Relaxed structures from a DFT study of an N dangling bond (backed by two Si) near the interface of nitrided SiO2 on Si(110)

They can include metastable forms and reference structures, such as a clean host or a free molecule. Learned potentials proposed many of the starting structures, and made any amorphous part.

A periodic cell (H7N16O136Si310, net moment 1 μB), relaxed in HSE06:
469
Lattice="10.8886 11.5491 0 -10.8886 11.5491 0 -0.726 -0.4287 31.4864" pbc="T T T"
O -5.669 15.018 0.043
N 2.478 2.949 0.188
Si 1.294 19.282 0.526
Si 1.321 7.93 0.556
Si 2.576 5.907 0.699
Si 2.488 17.164 0.664
Si 1.243 4.04 0.791
Si -2.93 5.522 0.916
Si 6.636 7.508 0.927
Si -8.079 9.454 0.899
Si 2.815 9.645 0.903
Si 6.537 11.341 0.924
Si -3.166 13.313 0.889
Si 7.746 13.321 0.872
Si -3.036 17.038 0.89
Si -4.21 7.498 0.951
Si 7.947 9.447 1.037
Si -9.647 11.237 0.991
Si -4.357 11.318 0.96
Si 1.24 11.421 1.026
Si -8.123 12.98 0.959
Si -2.928 9.458 1.066
Si 2.352 13.48 1.091
Si 1.017 15.395 1.073
Si -4.495 15.19 1.174
Si 6.508 15.252 1.178
Si -1.518 1.763 2.647
Si -0.088 7.624 2.595
Si -0.149 19.117 2.585
Si -0.072 3.644 2.728
Si -1.405 5.626 2.708
Si -1.591 13.324 2.719
Si 3.804 17.237 2.72
Si 3.841 5.743 2.76
Si -1.617 17.225 2.789
Si -5.596 7.511 2.851
Si 5.307 7.56 2.873
Si -6.926 9.443 2.912
Si -1.517 9.486 2.922
Si 3.964 9.494 2.91
Si -5.613 11.363 2.936
Si -0.167 11.423 2.911
Si 5.226 11.438 2.873
Si -0.313 15.296 2.94
Si -1.544 21.009 2.904
Si -0.171 22.921 2.867
Si -6.988 13.258 2.969
Si 3.794 13.328 2.955
Si -5.784 15.299 3.047
Si 5.105 15.286 2.989
Si 1.147 7.589 4.649
Si 8.023 13.36 4.639
Si 1.115 19.109 4.633
Si 1.19 3.698 4.717
Si -2.821 5.633 4.667
Si 2.496 5.671 4.689
Si -8.386 9.457 4.746
Si 6.655 11.446 4.738
Si -2.92 13.341 4.696
Si 2.484 17.206 4.679
Si -4.227 7.521 4.753
Si 6.616 7.579 4.806
Si -2.886 9.457 4.822
Si 2.514 9.496 4.758
Si 7.978 9.49 4.808
Si -9.728 11.399 4.798
Si -4.223 11.389 4.806
Si 1.153 11.422 4.84
Si -8.37 13.31 4.839
Si -4.279 15.285 4.827
Si 1.135 15.271 4.79
Si 6.646 15.285 4.758
Si -2.922 17.222 4.762
Si 2.487 13.344 4.871
Si -1.549 1.801 6.613
Si -0.175 3.714 6.638
Si -1.533 5.636 6.642
Si 3.875 5.648 6.627
Si -0.188 7.569 6.619
Si -1.568 13.35 6.645
Si 3.882 17.19 6.606
Si -0.207 19.122 6.615
Si -5.621 7.545 6.655
Si 5.231 7.575 6.692
Si -6.994 9.468 6.656
Si -1.552 9.477 6.739
Si 3.89 9.509 6.671
Si -5.631 11.398 6.699
Si -0.219 11.415 6.729
Si 5.27 11.431 6.667
Si 10.684 11.413 6.699
Si -6.982 13.331 6.729
Si 3.911 13.358 6.728
Si -5.641 15.275 6.726
Si -0.208 15.275 6.704
Si 5.278 15.283 6.677
Si -1.562 17.199 6.682
Si -1.562 21.044 6.72
Si 2.529 17.196 8.545
Si 1.164 19.118 8.549
Si 1.177 3.716 8.566
Si -2.9 5.647 8.577
Si 2.526 5.647 8.558
Si -4.279 7.558 8.592
Si 1.173 7.574 8.555
Si 6.599 7.572 8.609
Si -8.356 9.487 8.58
Si -2.926 9.485 8.643
Si 2.527 9.506 8.589
Si 7.962 9.495 8.633
Si -9.714 11.416 8.605
Si -4.283 11.411 8.632
Si 1.168 11.43 8.625
Si 6.611 11.425 8.609
Si -8.352 13.338 8.637
Si -2.929 13.344 8.579
Si 7.975 13.349 8.551
Si 2.538 13.35 8.64
Si -4.28 15.276 8.628
Si 1.172 15.271 8.601
Si 6.62 15.279 8.596
Si -2.922 17.202 8.61
Si -1.548 1.796 10.478
Si -0.185 3.72 10.483
Si -1.544 5.651 10.509
Si 3.879 5.651 10.487
Si -5.647 7.57 10.503
Si -0.186 7.579 10.498
Si 5.236 7.577 10.518
Si -7.008 9.493 10.51
Si 3.881 9.503 10.514
Si -11.079 11.419 10.521
Si -0.195 11.424 10.538
Si 5.248 11.422 10.544
Si -1.555 13.346 10.499
Si -5.649 15.276 10.529
Si -0.193 15.272 10.51
Si 5.247 15.278 10.503
Si -1.553 17.202 10.53
Si 3.879 17.199 10.477
Si -0.19 19.126 10.498
Si -1.556 21.048 10.547
Si -1.554 9.498 10.555
Si -5.646 11.415 10.561
Si -6.999 13.344 10.564
Si 3.894 13.35 10.561
Si 1.167 3.718 12.409
Si -2.922 5.661 12.432
Si 2.52 5.657 12.406
Si -4.281 7.585 12.417
Si 1.162 7.585 12.436
Si 6.605 7.587 12.43
Si -8.359 9.505 12.438
Si 2.531 9.509 12.442
Si -9.722 11.425 12.445
Si -2.929 13.34 12.412
Si 7.966 13.342 12.393
Si -4.276 15.27 12.425
Si 1.165 15.267 12.426
Si 6.617 15.271 12.404
Si 2.52 17.205 12.4
Si 1.16 19.131 12.436
Si -2.917 9.503 12.481
Si 7.973 9.503 12.477
Si -4.283 11.423 12.492
Si 1.166 11.428 12.457
Si 6.611 11.426 12.475
Si -8.356 13.339 12.488
Si 2.534 13.341 12.487
Si -2.928 17.21 12.451
Si -1.594 1.776 14.326
Si -0.261 3.715 14.272
Si 3.924 5.658 14.294
Si -5.626 7.604 14.338
Si -6.973 9.536 14.346
Si 3.919 9.538 14.347
Si -1.599 13.324 14.342
Si -5.659 15.258 14.315
Si -0.266 15.263 14.287
Si 5.233 15.26 14.296
Si 3.923 17.207 14.286
Si -1.572 5.662 14.367
Si -0.205 7.59 14.369
Si 5.264 7.604 14.354
Si -1.558 9.516 14.412
Si -11.098 11.428 14.352
Si -0.211 11.43 14.362
Si -7.002 13.325 14.433
Si 3.891 13.326 14.427
Si -1.574 17.21 14.382
Si -0.205 19.136 14.372
Si -1.555 21.063 14.407
Si -5.593 11.426 14.469
Si 5.301 11.427 14.452
Si 1.12 3.733 16.131
Si 2.499 5.626 16.136
Si 1.12 15.281 16.141
Si 2.497 17.173 16.13
Si -4.204 7.634 16.218
Si 1.278 7.613 16.198
Si 6.688 7.631 16.234
Si -8.346 9.571 16.24
Si 2.545 9.575 16.238
Si -4.3 15.243 16.203
Si 6.591 15.246 16.185
Si 1.274 19.158 16.204
Si -2.971 5.647 16.277
Si -9.808 11.419 16.314
Si 1.082 11.42 16.321
Si -2.942 13.337 16.282
Si 7.949 13.342 16.264
Si -8.464 13.36 16.303
Si 2.426 13.36 16.295
Si -2.971 17.191 16.293
Si -2.816 9.522 16.413
Si 8.078 9.518 16.41
Si -4.281 11.385 16.482
Si 6.617 11.384 16.458
Si 3.924 17.19 17.945
Si 3.926 5.643 17.953
Si -5.681 7.572 17.989
Si 5.21 7.575 18.005
Si -0.169 3.784 18.054
Si -1.45 5.721 18.053
Si 0.009 7.52 18.129
Si -5.665 15.266 18.085
Si -0.162 15.326 18.068
Si 5.226 15.267 18.067
Si -1.451 17.258 18.069
Si 0.006 19.059 18.14
Si -1.569 1.882 18.159
Si -7.108 9.391 18.23
Si 3.785 9.394 18.223
Si -7.15 13.337 18.244
Si 3.746 13.335 18.226
Si -1.565 13.427 18.174
Si -0.264 -0.055 18.293
Si -0.254 11.494 18.305
Si 5.082 11.454 18.329
Si -1.405 9.394 18.366
Si -5.819 11.453 18.362
Si -1.403 20.938 18.368
O 0.918 3.981 19.29
O 0.921 15.517 19.308
O -4.57 15.57 19.311
O 6.323 15.572 19.291
H -2.437 1.947 19.367
O 3.195 5.828 19.416
O -8.152 8.914 19.43
O 2.754 8.916 19.434
H -2.428 13.493 19.386
O 3.196 17.371 19.41
O -4.973 7.481 19.465
O 5.883 7.507 19.5
O -10.189 11.812 19.585
O 0.71 11.805 19.6
O -1.822 5.956 19.666
N 0.653 7.112 19.744
O -2.268 9.058 19.734
O -1.822 17.483 19.685
O -2.261 20.594 19.738
N 0.648 18.648 19.756
O -5.3 11.94 19.903
O 5.622 11.952 19.858
N -7.748 12.979 19.898
N 3.16 12.966 19.883
Si 1.856 8.082 20.52
Si 1.846 19.63 20.524
Si -9.253 12.615 20.62
Si 1.665 12.599 20.627
Si -0.613 6.365 20.707
Si -0.612 17.893 20.724
Si 4.617 12.843 20.821
Si 1.025 3.931 20.911
Si -6.303 12.848 20.855
Si 1.037 15.466 20.929
Si -4.908 15.599 20.904
Si 5.992 15.599 20.884
Si 3.432 5.687 21.013
Si -4.984 7.143 21.037
Si 3.438 17.239 21.008
Si 5.891 7.153 21.069
O -5.951 14.404 21.107
O 4.953 14.4 21.092
O 0.874 2.359 21.266
N -5.708 5.555 21.303
Si -2.364 8.482 21.253
O 0.911 13.892 21.285
N -5.715 17.106 21.319
Si -2.351 20.028 21.261
O 2.489 4.436 21.43
O 1.113 9.242 21.383
O 2.498 15.99 21.438
O 1.101 20.791 21.387
O -3.471 7.33 21.487
O -3.479 18.898 21.502
N -0.241 4.912 21.575
N -0.235 16.438 21.597
O -3.56 3.582 21.683
N 2.819 7.168 21.676
O -1.066 7.599 21.669
O -3.583 15.128 21.717
N 2.827 18.724 21.668
O -1.068 19.126 21.682
O -5.743 8.3 21.884
O 5.134 8.288 21.948
O 2.025 11.65 21.871
O -8.915 11.672 21.872
O -2.638 9.782 22.15
O 8.303 9.79 22.154
O 4.683 12.222 22.303
O -2.69 12.476 22.311
O 8.252 12.487 22.306
O -6.262 12.252 22.351
Si -9.182 10.231 22.506
Si 1.707 10.221 22.514
Si -3.076 2.455 22.77
Si -7.087 8.135 22.763
Si 3.779 8.102 22.807
Si -3.107 13.991 22.795
O -7.803 9.558 23.017
Si -0.891 4.549 23.144
O 3.049 9.516 23.084
Si -2.885 11.044 23.105
Si 8.06 11.056 23.105
Si -0.902 16.065 23.16
O -1.712 3.14 23.339
O -1.727 14.657 23.35
O -1.92 5.693 23.639
O -1.94 17.208 23.634
O -10.192 10.433 23.714
O 0.648 10.455 23.675
O -4.385 11.066 23.725
O 6.558 11.077 23.719
Si -5.403 12.334 23.724
Si 5.531 12.335 23.678
O 6.493 13.683 23.715
O -4.421 13.672 23.754
O 0.471 4.533 24.034
O 0.44 16.043 24.078
O -6.681 7.58 24.231
O 4.179 7.498 24.264
O -1.858 10.882 24.329
O 9.082 10.899 24.335
O -4.164 6.861 24.525
O -4.18 18.357 24.535
Si -2.755 6.168 24.948
Si -0.37 10.641 24.884
O 4.445 12.26 24.884
Si -2.746 17.713 24.948
Si -0.328 22.197 24.912
O -6.471 12.257 24.953
Si 5.298 6.947 25.309
Si -5.584 7.009 25.283
Si 0.892 5.211 25.429
O 0.752 6.841 25.435
Si 0.907 16.76 25.44
O 0.772 18.393 25.4
O -1.863 18.879 25.629
O -6.095 5.558 25.718
O -1.878 7.295 25.697
O 0.012 11.963 25.739
O 0.047 0.427 25.764
H -3.037 5.024 25.822
O 4.818 5.485 25.776
O -0.253 9.319 25.811
O 2.375 16.205 25.838
O -0.23 20.875 25.847
O 2.353 4.675 25.864
H -2.984 16.596 25.87
Si -0.397 19.293 26.138
Si -0.412 7.75 26.161
O 4.916 10.131 26.298
Si 4.151 11.531 26.3
O -0.268 4.723 26.442
O -5.854 10.218 26.386
Si -6.787 11.508 26.362
O -0.238 16.349 26.508
Si 3.807 16.254 26.63
Si 3.755 4.729 26.696
O -5.384 7.789 26.696
O 5.524 7.759 26.706
O -8.294 10.982 26.72
O 2.611 11.185 26.713
O 4.642 14.876 26.85
O -6.458 14.867 27.087
Si -0.482 12.384 27.219
Si -0.413 0.806 27.267
Si 5.588 9.204 27.424
O -1.952 11.712 27.372
O 8.978 11.731 27.411
O -0.554 13.965 27.445
Si -5.27 9.196 27.474
O 4.788 12.4 27.494
O -0.362 2.384 27.563
O 7.102 9.732 27.645
O -6.362 12.418 27.613
O -3.732 9.635 27.71
O -0.334 19.019 27.731
Si -0.228 3.966 27.848
O -0.317 7.538 27.764
Si -0.211 15.482 27.852
O 3.499 5.462 28.113
Si 1.883 10.847 28.136
Si 4.88 13.878 28.106
O 3.534 16.873 28.104
Si -9 10.684 28.169
O -10.279 11.649 28.304
O 0.606 11.815 28.285
Si -6.337 13.841 28.336
O -9.423 9.142 28.416
O 1.417 9.323 28.375
Si -2.726 10.704 28.367
Si 8.19 10.684 28.359
O 1.259 15.629 28.485
O 1.157 4.361 28.578
O -1.452 4.536 28.738
O -6.09 9.2 28.895
O 4.772 9.242 28.853
O -1.264 16.108 28.907
Si 0.645 8.018 28.966
O 6.247 13.882 28.978
Si 0.643 19.396 28.957
O -1.591 21.266 29.023
O -1.563 9.846 29.078
O 3.673 14.246 29.096
Si 2.277 16.722 29.121
Si 2.266 5.402 29.152
O -4.984 13.848 29.222
O 1.664 18.194 29.235
O 1.755 6.906 29.254
O 2.963 11.112 29.329
O -7.591 14.136 29.327
O -7.958 10.998 29.371
O -3.555 11.611 29.412
O 7.454 11.573 29.487
O -2.489 14.03 29.69
O -2.255 2.402 29.894
Si 3.982 10.047 30.035
Si -3.763 13.102 30.008
Si 7.269 13.099 29.997
Si -6.92 9.973 30.08
Si -1.866 3.941 30.176
Si -1.842 15.397 30.234
N -0.13 8.135 30.515
H 2.71 12.531 30.546
N -0.147 19.545 30.497
Si -1.244 20.87 30.545
Si -1.247 9.434 30.596
Si 3.442 14.652 30.642
N 2.691 4.905 30.726
N 2.621 16.178 30.709
Si -7.815 14.775 30.807
O -2.995 4.841 30.894
O 3.089 9.141 31.047
O -5.928 10.825 31.026
O 4.989 10.892 30.968
O -2.874 16.386 30.991
O -0.579 3.893 31.119
O -7.783 9 31.062
H -5.779 7.098 31.209
H 5.008 7.152 31.231
N 2.635 13.289 31.217
O -0.65 14.956 31.212
O -0.558 22.175 31.234
O -2.629 8.987 31.27
O -0.601 10.741 31.311
O 4.878 14.921 31.304
O -2.628 20.485 31.255

A periodic cell (H7N16O136Si310, charge -1), relaxed in HSE06:
469
Lattice="10.8886 11.5491 0 -10.8886 11.5491 0 -0.726 -0.4287 31.4864" pbc="T T T"
N -7.053 13.827 0.118
Si 1.336 7.762 0.549
Si 1.341 19.339 0.553
Si 2.541 5.633 0.691
Si 2.532 17.202 0.697
Si -2.917 5.524 0.948
Si -4.197 7.508 0.947
Si 2.813 9.526 0.9
Si -8.067 9.553 0.885
Si -4.367 11.347 0.939
Si 6.547 11.332 0.945
Si -9.569 11.411 0.941
Si -3.185 13.339 0.863
Si 7.743 13.322 0.878
Si 6.709 7.503 0.957
Si 1.264 11.35 0.999
Si -8.386 13.48 1.018
Si -2.879 17.085 0.982
Si 1.11 3.824 1.061
Si -2.922 9.475 1.064
Si 7.986 9.464 1.067
Si 2.367 13.441 1.085
Si -4.381 15.306 1.109
Si 1.088 15.405 1.096
Si 6.512 15.258 1.175
Si -0.098 7.62 2.611
Si -0.082 19.184 2.621
Si -1.554 1.782 2.698
Si 3.83 5.708 2.735
Si -1.587 13.338 2.683
Si 3.836 17.265 2.74
Si -1.513 5.708 2.819
Si -0.103 22.999 2.85
Si -0.256 3.743 2.914
Si -5.584 7.546 2.857
Si 5.308 7.534 2.857
Si -6.923 9.479 2.903
Si -1.515 9.498 2.92
Si 3.972 9.47 2.908
Si -5.689 11.445 2.883
Si -0.163 11.433 2.881
Si 5.224 11.426 2.886
Si -5.804 15.269 2.924
Si -0.283 15.301 2.937
Si -1.502 17.286 2.85
Si -1.484 21.078 2.916
Si -7.132 13.319 2.994
Si 3.805 13.324 2.955
Si 5.11 15.293 2.991
Si -2.899 5.685 4.744
Si 2.495 5.671 4.683
Si 1.143 7.587 4.654
Si -2.919 13.368 4.665
Si 7.987 13.359 4.67
Si -4.292 15.301 4.732
Si 2.493 17.224 4.687
Si 1.153 19.149 4.663
Si 1.155 3.724 4.791
Si -4.266 7.58 4.789
Si 6.629 7.587 4.787
Si -8.368 9.502 4.757
Si -2.912 9.507 4.808
Si 2.513 9.493 4.752
Si 7.994 9.508 4.801
Si -9.729 11.431 4.824
Si -4.265 11.444 4.751
Si 1.155 11.426 4.818
Si 6.637 11.441 4.762
Si 1.154 15.277 4.79
Si 6.624 15.297 4.78
Si -2.909 17.231 4.752
Si -8.391 13.344 4.923
Si 2.496 13.346 4.871
Si -1.563 1.815 6.632
Si 3.877 5.661 6.615
Si -0.205 7.59 6.618
Si -1.572 13.366 6.623
Si 3.878 17.209 6.619
Si -0.206 19.137 6.62
Si -0.203 3.74 6.694
Si -1.558 5.663 6.679
Si -5.651 7.585 6.681
Si 5.239 7.585 6.678
Si -7.001 9.514 6.675
Si -1.569 9.506 6.725
Si 3.882 9.51 6.672
Si -5.629 11.435 6.687
Si -0.22 11.432 6.711
Si 5.257 11.43 6.685
Si 10.671 11.428 6.713
Si 3.906 13.362 6.737
Si -5.625 15.296 6.676
Si -0.205 15.286 6.695
Si 5.261 15.294 6.694
Si -1.561 17.21 6.68
Si -1.568 21.055 6.729
Si -6.98 13.366 6.77
Si 1.168 3.735 8.599
Si -2.919 5.667 8.605
Si 2.523 5.663 8.55
Si -4.291 7.582 8.604
Si 1.159 7.586 8.553
Si 6.596 7.581 8.604
Si -8.369 9.514 8.589
Si -2.93 9.505 8.639
Si 2.517 9.513 8.588
Si 7.957 9.503 8.639
Si -9.725 11.44 8.617
Si -4.283 11.433 8.621
Si 1.16 11.439 8.615
Si 6.604 11.432 8.62
Si -2.926 13.361 8.564
Si 2.529 13.359 8.643
Si 7.964 13.359 8.566
Si -4.28 15.293 8.597
Si 1.167 15.283 8.598
Si 6.611 15.291 8.608
Si -2.918 17.215 8.608
Si 2.521 17.211 8.552
Si 1.159 19.136 8.555
Si -8.357 13.361 8.666
Si -1.557 1.809 10.491
Si -0.195 3.735 10.508
Si -1.555 5.664 10.529
Si 3.872 5.662 10.482
Si -5.657 7.587 10.512
Si -0.193 7.589 10.501
Si 5.231 7.586 10.512
Si -7.015 9.511 10.515
Si 3.873 9.51 10.513
Si -11.087 11.434 10.531
Si -0.2 11.435 10.53
Si -1.558 13.358 10.489
Si -5.649 15.289 10.507
Si -0.196 15.283 10.508
Si 5.238 15.288 10.512
Si -1.554 17.213 10.53
Si 3.873 17.211 10.482
Si -0.193 19.139 10.502
Si -1.559 9.51 10.552
Si -5.648 11.431 10.553
Si 5.239 11.429 10.551
Si -7.002 13.359 10.58
Si 3.886 13.358 10.564
Si -1.56 21.059 10.552
Si 1.161 3.727 12.425
Si -2.932 5.67 12.447
Si 2.516 5.664 12.405
Si -4.288 7.595 12.423
Si 1.156 7.591 12.438
Si 6.6 7.595 12.424
Si -8.364 9.517 12.442
Si 2.524 9.516 12.441
Si 7.957 13.349 12.404
Si -2.932 13.35 12.403
Si -4.28 15.28 12.41
Si 1.162 15.276 12.424
Si 6.609 15.279 12.413
Si -2.932 17.219 12.448
Si 2.516 17.214 12.404
Si 1.156 19.141 12.438
Si -2.921 9.511 12.48
Si 7.967 9.511 12.478
Si -9.728 11.436 12.453
Si -4.285 11.432 12.483
Si 1.16 11.436 12.451
Si 6.603 11.432 12.481
Si -8.36 13.349 12.5
Si 2.529 13.348 12.489
Si -1.602 1.781 14.335
Si -0.27 3.72 14.283
Si 3.918 5.663 14.291
Si -5.631 7.61 14.344
Si 5.258 7.609 14.345
Si -6.976 9.543 14.347
Si 3.912 9.543 14.347
Si -1.602 13.33 14.334
Si -5.662 15.264 14.304
Si -0.269 15.269 14.283
Si 5.227 15.264 14.304
Si 3.919 17.212 14.289
Si -1.578 5.667 14.378
Si -0.209 7.593 14.372
Si -1.561 9.52 14.409
Si -11.103 11.434 14.358
Si -0.215 11.434 14.357
Si -7.004 13.331 14.438
Si 3.885 13.33 14.429
Si -1.579 17.216 14.379
Si -0.21 19.142 14.372
Si -1.561 21.069 14.408
Si -5.594 11.432 14.46
Si 5.294 11.431 14.458
Si 1.114 3.735 16.138
Si 2.493 5.626 16.133
Si 1.116 15.283 16.137
Si 2.494 17.175 16.132
Si -4.205 7.636 16.219
Si 1.272 7.613 16.202
Si 6.683 7.635 16.222
Si -8.347 9.574 16.24
Si 2.541 9.574 16.24
Si -4.305 15.247 16.193
Si 6.585 15.247 16.192
Si 1.273 19.162 16.201
Si -2.976 5.647 16.287
Si -9.813 11.42 16.318
Si 1.076 11.42 16.317
Si -2.945 13.344 16.273
Si 7.944 13.343 16.273
Si -8.472 13.362 16.302
Si 2.418 13.362 16.295
Si -2.976 17.195 16.288
Si -2.816 9.522 16.411
Si 8.072 9.521 16.409
Si -4.278 11.387 16.466
Si 6.61 11.386 16.465
Si 3.921 5.64 17.948
Si 3.922 17.189 17.946
Si -5.679 7.569 17.989
Si 5.208 7.569 17.992
Si -0.17 3.781 18.062
Si -1.456 5.715 18.062
Si 0.005 7.512 18.135
Si -5.671 15.262 18.076
Si -0.168 15.329 18.061
Si 5.219 15.263 18.074
Si -1.455 17.262 18.062
Si 0.005 19.06 18.134
Si -1.571 1.88 18.167
Si -7.104 9.389 18.224
Si 3.783 9.389 18.224
Si -7.155 13.332 18.233
Si 3.736 13.333 18.228
Si -1.571 13.429 18.166
Si -0.265 -0.058 18.298
Si -5.815 11.454 18.337
Si -0.265 11.493 18.297
Si 5.074 11.453 18.335
Si -1.408 9.388 18.366
Si -1.407 20.935 18.363
O 0.916 3.978 19.298
O 0.917 15.524 19.299
O -4.576 15.561 19.303
O 6.314 15.562 19.301
H -2.435 1.945 19.378
O 3.195 5.826 19.414
O -8.143 8.909 19.426
O 2.745 8.91 19.429
H -2.434 13.496 19.378
O 3.197 17.375 19.412
O -4.972 7.474 19.466
O 5.908 7.478 19.472
O -10.191 11.806 19.593
O 0.697 11.807 19.592
O -1.824 5.941 19.678
N 0.649 7.1 19.749
O -2.267 9.046 19.735
O -1.822 17.486 19.678
N 0.649 18.647 19.748
O -2.269 20.586 19.728
O -5.281 11.952 19.867
O 5.608 11.953 19.866
N -7.744 12.961 19.889
N 3.145 12.965 19.884
Si 1.85 8.077 20.52
Si 1.85 19.626 20.517
Si -9.246 12.605 20.623
Si 1.645 12.605 20.62
Si -0.614 6.349 20.717
Si -0.613 17.896 20.717
Si -6.291 12.838 20.831
Si 4.598 12.841 20.827
Si 1.028 3.924 20.92
Si 1.031 15.472 20.921
Si -4.91 15.589 20.896
Si 5.98 15.59 20.894
Si 3.433 5.687 21.012
Si -4.987 7.142 21.04
Si 5.899 7.139 21.044
Si 3.435 17.237 21.01
O -5.957 14.396 21.1
O 4.931 14.399 21.098
O 0.887 2.351 21.271
N -5.712 5.553 21.308
Si -2.357 8.473 21.257
O 0.892 13.899 21.273
N -5.714 17.099 21.31
Si -2.359 20.018 21.251
O 2.49 4.437 21.432
O 1.104 9.24 21.375
O 2.493 15.987 21.432
O 1.103 20.79 21.37
O -3.474 7.332 21.493
O -3.475 18.876 21.491
N -0.242 4.896 21.588
N -0.239 16.444 21.59
O -3.581 3.561 21.698
N 2.823 7.17 21.672
O -1.066 7.583 21.676
O -3.581 15.112 21.701
N 2.823 18.72 21.669
O -1.067 19.131 21.674
O -5.751 8.3 21.879
O 5.139 8.295 21.891
O -8.911 11.664 21.879
O 1.989 11.661 21.871
O 8.274 9.778 22.137
O -2.608 9.778 22.151
O -6.231 12.214 22.311
O 4.655 12.219 22.308
O -2.659 12.468 22.318
O 8.232 12.466 22.318
Si -9.191 10.221 22.503
Si 1.703 10.222 22.503
Si -3.097 2.432 22.784
Si -7.091 8.131 22.766
Si 3.797 8.125 22.774
Si -3.101 13.981 22.787
O -7.816 9.547 23.024
O 3.073 9.543 23.033
Si -2.853 11.035 23.113
Si 8.034 11.03 23.106
Si -0.9 4.521 23.155
Si -0.899 16.067 23.156
O -1.73 3.116 23.343
O -1.731 14.663 23.345
O -1.929 5.668 23.636
O -1.925 17.217 23.638
O -10.227 10.403 23.69
O 0.667 10.421 23.689
O 6.528 11.049 23.709
O -4.358 11.051 23.718
Si -5.39 12.307 23.694
Si 5.502 12.307 23.686
O -4.421 13.654 23.729
O 6.47 13.654 23.727
O 0.45 4.486 24.056
O 0.453 16.029 24.058
O -6.672 7.577 24.23
O 4.212 7.567 24.238
O 9.05 10.844 24.334
O -1.831 10.863 24.34
O -4.161 6.839 24.518
O -4.165 18.378 24.524
Si -2.749 6.158 24.95
Si -0.345 10.614 24.903
O -6.483 12.21 24.889
O 4.415 12.209 24.89
Si -0.352 22.15 24.902
Si -2.753 17.694 24.951
Si -5.578 6.994 25.281
Si 5.305 6.976 25.287
Si 0.901 5.173 25.442
O 0.766 6.807 25.417
Si 0.9 16.713 25.445
O 0.762 18.345 25.426
O 0.025 0.382 25.742
O -6.111 5.547 25.7
O 4.779 5.529 25.706
O -1.862 7.291 25.676
O -1.868 18.822 25.688
O 2.367 4.622 25.837
H -3.024 5.024 25.839
O -0.224 9.29 25.829
O 0.044 11.938 25.751
O 2.371 16.169 25.845
H -3.028 16.552 25.83
O -0.239 20.827 25.83
Si -0.39 7.714 26.159
Si -0.397 19.253 26.166
O 5.004 10.14 26.33
O -5.891 10.152 26.327
Si -6.779 11.478 26.311
Si 4.138 11.477 26.312
O -0.255 4.727 26.482
O -0.254 16.256 26.483
Si 3.793 4.689 26.64
Si 3.803 16.249 26.634
O 5.529 7.745 26.705
O -5.354 7.759 26.697
O -8.294 11.007 26.696
O 2.623 11.023 26.718
O -6.279 14.858 26.866
O 4.645 14.876 26.855
Si -0.442 0.775 27.24
Si -0.434 12.319 27.249
O -1.911 11.663 27.39
O 8.963 11.673 27.391
O -0.471 2.356 27.489
Si -5.276 9.184 27.451
Si 5.621 9.17 27.451
O -6.267 12.399 27.512
O 4.687 12.4 27.502
O -0.457 13.895 27.521
O 7.144 9.647 27.691
O -3.749 9.66 27.69
O -0.3 7.468 27.753
O -0.306 19.001 27.759
Si -0.204 3.902 27.855
Si -0.197 15.446 27.864
O 3.523 5.346 28.093
Si -6.107 13.861 28.14
Si 4.837 13.871 28.111
O 3.538 16.89 28.099
Si -8.991 10.714 28.153
Si 1.905 10.7 28.153
O -10.276 11.676 28.28
O 0.626 11.665 28.29
O -9.429 9.174 28.405
O 1.49 9.162 28.416
Si -2.684 10.648 28.382
Si 8.202 10.647 28.379
O 1.24 4.132 28.509
O 1.26 15.685 28.494
O -1.318 4.518 28.853
O -6.101 9.193 28.863
O 4.796 9.196 28.872
O -1.281 16.074 28.883
Si 0.674 7.86 28.979
O -4.715 13.792 28.96
O 6.195 13.831 28.986
Si 0.667 19.424 28.978
O -1.55 21.273 29.049
O -1.549 9.719 29.051
O -7.266 14.31 29.142
O 3.639 14.279 29.095
Si 2.293 16.756 29.137
Si 2.299 5.181 29.155
O 1.705 6.672 29.262
O -7.928 11.024 29.329
O 2.966 11.026 29.348
O 1.713 18.241 29.261
O 7.438 11.546 29.48
O -3.422 11.552 29.49
O -2.301 2.389 29.823
O -2.34 13.973 29.82
Si -6.902 10.001 30.05
Si -3.664 13.078 29.984
Si 7.247 13.073 29.991
Si 3.995 9.978 30.064
Si -1.776 3.852 30.251
Si -1.761 15.401 30.272
N -0.114 8.021 30.519
H 2.725 12.533 30.532
N -0.115 19.573 30.52
Si -1.214 9.342 30.579
Si 3.434 14.665 30.649
Si -1.206 20.903 30.579
N 2.653 4.658 30.736
Si -7.33 14.69 30.73
N 2.633 16.2 30.723
O -2.841 4.808 31.004
O -5.863 10.808 30.971
O 4.984 10.84 30.998
O 3.111 9.046 31.059
O -7.769 9.052 31.052
O -2.761 16.395 31.055
O -0.515 3.567 31.182
H -5.791 7.116 31.223
H 5.13 7.119 31.223
N 2.643 13.283 31.21
O -0.494 15.042 31.186
O -5.824 15.186 31.156
O -0.537 22.22 31.246
O -2.601 8.957 31.284
O -0.544 10.66 31.258
O 4.877 14.922 31.303
O -2.596 20.514 31.278
